Relaxed surfaces of Ba3Ru2O9 (R-3m)

Miller indices refer to the conventional cell with roughly a = 5.7 Å, c = 20.6 Å. A slab's termination, or an adsorbate's site, needn't be the most stable one. Unless it was free, the lattice is the bulk crystal's, which may come from another functional.

A (10-14) slab (12 Ba, 36 O and 8 Ru atoms), relaxed in r2SCAN:
56
Lattice="5.6883 0 0 0 9.5072 0 0 0 30.0517" pbc="T T F"
O 2.79 1.584 7.362
O 1.3 8.676 8.081
O 4.288 8.68 8.081
Ru 2.793 0.057 8.2
Ba 5.638 6.385 9.28
O 2.795 6.08 9.404
Ba 2.793 3.428 9.681
O 5.638 3.733 9.737
O 2.793 0.691 9.887
Ba 5.638 0.415 10.358
O 1.432 7.788 11.059
O 4.158 7.787 11.06
Ru 2.794 6.531 11.2
O 1.412 5.109 11.5
O 4.174 5.107 11.502
Ru 5.637 3.625 11.635
O 1.292 2.375 11.678
O 4.295 2.375 11.68
Ba 2.794 0.159 12.821
O 5.637 0.059 13.001
Ba 5.638 6.804 13.242
O 2.794 6.855 13.241
O 5.64 4.032 13.399
Ba 2.794 3.912 13.712
O 1.295 1.711 14.684
O 4.294 1.712 14.684
Ru 5.638 0.467 14.788
O 1.372 8.511 15.023
O 4.216 8.512 15.023
Ru 2.794 7.049 15.259
O 1.449 5.804 15.362
O 4.139 5.804 15.362
Ba 5.638 3.604 16.334
O 2.796 3.483 16.647
Ba 2.794 0.712 16.804
O 5.638 0.661 16.805
O 2.793 7.457 17.045
Ba 5.638 7.357 17.225
Ru 2.793 3.891 18.411
O 1.452 5.141 18.366
O 4.137 5.141 18.368
O 1.33 2.409 18.545
O 4.257 2.407 18.546
Ru 5.638 0.985 18.847
O 1.314 9.236 18.987
O 4.276 9.235 18.987
Ba 2.795 7.1 19.689
O 5.637 6.825 20.159
O 2.795 3.783 20.309
Ba 5.638 4.088 20.366
O 5.639 1.436 20.642
Ba 2.794 1.132 20.766
Ru 5.638 7.46 21.846
O 1.444 8.344 21.965
O 4.144 8.347 21.966
O 5.636 5.932 22.683

A (10-14) slab (12 Ba, 36 O and 8 Ru atoms, net moment 1.5 μB), relaxed in r2SCAN with the first 25 atoms held:
56
Lattice="5.6883 0 0 0 9.5072 0 0 0 30.7914" pbc="T T F"
O 2.844 7.438 12.203
Ba 0 7.317 12.442
O 1.498 5.094 13.384
O 4.19 5.094 13.384
Ru 2.844 3.869 13.481
O 1.422 2.408 13.734
O 4.266 2.408 13.734
Ru 0 0.948 13.987
O 1.346 9.23 14.084
O 4.343 9.23 14.084
Ba 2.844 7.007 15.026
O 0 6.886 15.265
Ba 0 4.111 15.516
O 2.844 4.111 15.516
O 0 1.335 15.766
Ba 2.844 1.214 16.005
O 1.346 8.499 16.947
O 4.343 8.499 16.947
Ru 0 7.273 17.044
O 1.422 5.813 17.297
O 4.266 5.813 17.297
Ru 2.844 4.352 17.55
O 1.498 3.127 17.647
O 4.19 3.127 17.647
Ba 0 0.904 18.589
O 0 9.505 8.017
Ba 2.844 0.081 8.15
O 2.844 6.962 8.357
Ba 0 6.964 8.535
Ba 2.844 3.923 9.263
O 1.349 1.809 9.609
O 4.34 1.809 9.609
Ru 0 0.525 9.856
O 1.416 8.559 10.151
O 4.272 8.559 10.151
O 1.454 5.792 10.393
O 4.235 5.792 10.393
Ru 2.844 7.071 10.374
Ba 0 3.566 11.641
O 2.844 3.436 11.675
O 0 0.8 11.878
Ba 2.844 0.703 11.967
O 2.844 0.772 18.735
O 0 7.308 18.891
Ba 2.844 7.469 19.204
O 2.844 4.748 19.303
Ba 0 4.682 19.849
Ru 2.844 1.201 20.478
O 1.525 2.351 20.574
O 4.164 2.351 20.574
O 1.346 9.239 20.697
O 4.342 9.239 20.697
O 1.228 6.771 21.277
O 4.46 6.771 21.277
Ru 0 8.047 21.466
O 0 8.515 23.062

A (0001) slab (12 Ba, 36 O and 8 Ru atoms), relaxed in r2SCAN:
56
Lattice="5.6883 0 0 0 9.8559 0 0 0 27.5383" pbc="T T F"
Ba 0 3.294 8.036
Ba 2.844 8.222 8.036
O 1.338 0.783 8.143
O 4.35 0.783 8.143
O 1.506 5.711 8.143
O 4.183 5.711 8.143
O 2.844 3.383 8.158
O 0 8.311 8.158
Ru 0 0.007 9.081
Ru 2.844 4.935 9.081
Ba 2.844 1.643 10.316
O 0 1.662 10.327
O 1.404 4.094 10.324
O 4.284 4.094 10.324
Ba 0 6.571 10.316
O 2.844 6.59 10.327
O 1.44 9.022 10.324
O 4.248 9.022 10.324
Ru 0 3.276 11.575
Ru 2.844 8.204 11.575
O 1.348 2.496 12.523
O 4.341 2.496 12.523
O 0 4.831 12.512
O 1.496 7.424 12.523
O 4.192 7.424 12.523
O 2.844 9.759 12.512
Ba 2.844 4.922 12.76
Ba 0 9.849 12.76
Ba 2.844 1.662 14.778
Ba 0 6.59 14.778
O 0 1.752 15.027
O 1.348 4.088 15.015
O 4.341 4.088 15.015
O 2.844 6.68 15.027
O 1.496 9.016 15.015
O 4.192 9.016 15.015
Ru 0 3.308 15.964
Ru 2.844 8.235 15.964
Ba 0 0.012 17.223
O 1.404 2.489 17.214
O 4.284 2.489 17.214
O 0 4.921 17.212
Ba 2.844 4.94 17.223
O 1.44 7.417 17.214
O 4.248 7.417 17.214
O 2.844 9.849 17.212
Ru 2.844 1.648 18.457
Ru 0 6.576 18.457
O 1.506 0.873 19.395
O 4.183 0.873 19.395
O 2.844 3.201 19.38
O 1.338 5.801 19.395
O 4.35 5.801 19.395
O 0 8.129 19.38
Ba 0 3.29 19.502
Ba 2.844 8.218 19.502

A (01-18) slab (18 Ba, 54 O and 12 Ru atoms), relaxed in r2SCAN with the first 38 atoms held:
84
Lattice="5.6883 0 0 0 14.8327 0 0 0 30.2901" pbc="T T F"
O 0 9.034 12.172
Ba 2.844 9.231 12.354
O 1.498 13.887 12.467
O 4.19 13.887 12.467
O 1.422 3.013 12.861
O 4.266 3.013 12.861
O 1.346 6.972 13.255
O 4.343 6.972 13.255
Ba 0 11.627 13.368
O 2.844 11.824 13.551
Ru 2.844 13.64 13.672
Ba 0 0.829 14.003
O 2.844 0.829 14.003
Ru 2.844 2.851 14.335
O 2.844 4.667 14.455
Ba 0 4.864 14.638
O 1.346 9.52 14.751
O 4.343 9.52 14.751
O 1.422 13.479 15.145
O 4.266 13.479 15.145
O 1.498 2.605 15.539
O 4.19 2.605 15.539
Ba 2.844 7.26 15.652
O 0 7.457 15.835
Ru 0 9.273 15.955
O 0 11.295 16.287
Ba 2.844 11.295 16.287
Ru 0 13.317 16.618
O 0 0.301 16.739
Ba 2.844 0.497 16.922
O 1.498 5.153 17.035
O 4.19 5.153 17.035
O 1.422 9.112 17.429
O 4.266 9.112 17.429
O 1.346 13.071 17.823
O 4.343 13.071 17.823
Ba 0 2.894 17.936
O 2.844 3.09 18.119
O 1.434 7.706 7.812
O 4.157 7.714 7.796
O 3.594 11.412 8.029
Ru 2.803 7.536 8.923
Ba 5.66 5.503 8.956
O 2.823 5.769 9.077
Ba 5.627 9.39 9.311
O 2.809 9.208 9.645
Ru 3.023 11.85 9.592
O 2.993 13.661 9.626
O 1.333 11.539 10.104
O 1.342 3.439 10.185
O 4.346 3.434 10.188
Ba 0.046 13.817 10.308
O 1.302 7.283 10.555
O 4.348 7.295 10.561
O 4.27 11.444 10.803
O 0.009 1.325 11.18
Ba 2.861 1.339 11.202
Ru 0.004 3.198 11.393
Ba 2.841 5.215 11.735
O 5.684 5.186 11.757
Ru 5.686 7.206 12.038
Ru 2.841 4.919 18.252
O 2.839 6.939 18.533
Ba 5.685 6.909 18.555
Ru 2.848 8.926 18.897
Ba 0.017 10.785 19.088
O 2.854 10.799 19.111
O 1.425 0.681 19.487
O 1.503 4.829 19.729
O 4.146 4.842 19.735
Ba 2.89 13.14 19.982
O 1.502 8.691 20.102
O 4.186 8.686 20.106
O 4.177 0.585 20.188
O 5.652 2.916 20.645
Ru 0.179 0.273 20.699
O 0.15 13.295 20.664
Ba 2.783 2.734 20.979
O 5.668 6.355 21.213
Ba 2.816 6.622 21.334
Ru 5.647 4.589 21.367
O 0.752 0.711 22.262
O 1.313 4.41 22.494
O 4.278 4.419 22.478

A (01-15) slab (24 Ba, 72 O and 16 Ru atoms), relaxed in r2SCAN with the first 44 atoms held:
112
Lattice="11.079 0 0 2.9224 10.998 0 0 0 28.4508" pbc="T T F"
O 3.851 1.92 12.265
O 5.313 7.419 12.265
Ba 4.802 4.612 12.399
Ba 6.263 10.111 12.399
Ru 2.109 2.384 12.532
Ru 3.57 7.883 12.532
Ba 10.474 0.156 12.644
O 11.205 2.906 12.644
Ba 11.935 5.655 12.644
O 12.666 8.405 12.644
Ru 9.221 3.428 12.756
Ru 10.682 8.927 12.756
Ba 6.528 1.2 12.889
Ba 7.99 6.699 12.889
O 7.479 3.891 13.023
O 8.94 9.39 13.023
O 1.776 1.08 13.758
O 2.47 3.68 13.762
O 3.238 6.579 13.758
O 3.931 9.179 13.762
O 9.014 2.015 14.225
O 9.744 4.765 14.225
O 10.475 7.514 14.225
O 11.205 10.264 14.225
O 4.479 0.351 14.689
O 5.172 2.951 14.693
O 5.94 5.85 14.689
O 6.633 8.45 14.693
O 10.549 0.139 15.428
O 12.01 5.638 15.428
Ba 11.499 2.831 15.562
Ba 12.96 8.33 15.562
Ru 8.806 0.603 15.695
Ru 10.267 6.102 15.695
O 6.823 1.125 15.807
Ba 7.553 3.874 15.807
O 8.284 6.624 15.807
Ba 9.015 9.373 15.807
Ru 4.839 1.647 15.919
Ru 6.301 7.146 15.919
Ba 3.608 4.918 16.052
Ba 5.069 10.417 16.052
O 3.097 2.11 16.186
O 4.558 7.609 16.186
O 6.338 5.154 7.756
O 7.799 10.651 7.756
O 2.186 3.832 8.358
O 3.648 9.331 8.358
O 1.409 1.01 8.464
O 2.87 6.509 8.464
O 8.368 3.814 8.902
O 9.829 9.312 8.903
Ru 6.615 4.305 9.237
Ru 8.076 9.803 9.237
Ba 7.94 0.813 9.332
Ba 9.401 6.312 9.332
Ba 3.696 1.889 9.393
Ba 5.157 7.388 9.393
Ru 2.566 5.112 9.494
Ru 4.027 10.611 9.494
O 10.363 0.129 9.711
O 6.171 2.617 9.663
O 4.515 4.662 9.681
O 11.825 5.628 9.711
O 7.632 8.116 9.666
O 5.976 10.161 9.681
Ba 10.996 2.932 9.845
Ba 12.458 8.431 9.845
O 6.958 5.484 10.532
O 8.419 10.984 10.532
O 2.32 3.897 11.047
O 3.781 9.396 11.048
O 1.561 1.168 11.075
O 3.022 6.667 11.075
O 8.832 2.114 11.502
O 9.576 4.731 11.52
O 10.293 7.612 11.502
O 11.038 10.23 11.52
O 9.145 1.928 16.933
O 9.955 4.783 16.948
O 10.606 7.427 16.934
O 11.417 10.282 16.948
O 4.621 0.125 17.41
O 5.39 2.849 17.373
O 6.082 5.624 17.41
O 6.851 8.348 17.374
O 0.733 1.304 17.937
O 2.194 6.804 17.937
Ba 7.038 1.104 18.605
Ba 8.499 6.603 18.605
O 1.442 3.924 18.734
O 7.668 3.908 18.744
O 2.903 9.422 18.736
O 9.129 9.407 18.744
O 3.896 4.85 18.773
O 5.357 10.349 18.774
Ba 3.239 2.084 19.046
Ru 5.844 4.409 18.964
Ba 4.7 7.583 19.046
Ru 7.305 9.908 18.964
Ba 10.094 3.226 19.11
Ba 11.555 8.725 19.11
Ru 0.439 0.096 19.216
Ru 1.9 5.595 19.216
O 9.754 0.544 19.552
O 11.215 6.042 19.551
O 5.525 2.996 19.972
O 6.986 8.495 19.973
O 4.763 0.174 20.112
O 6.224 5.672 20.112
O 1.105 0.659 20.707
O 2.566 6.156 20.707
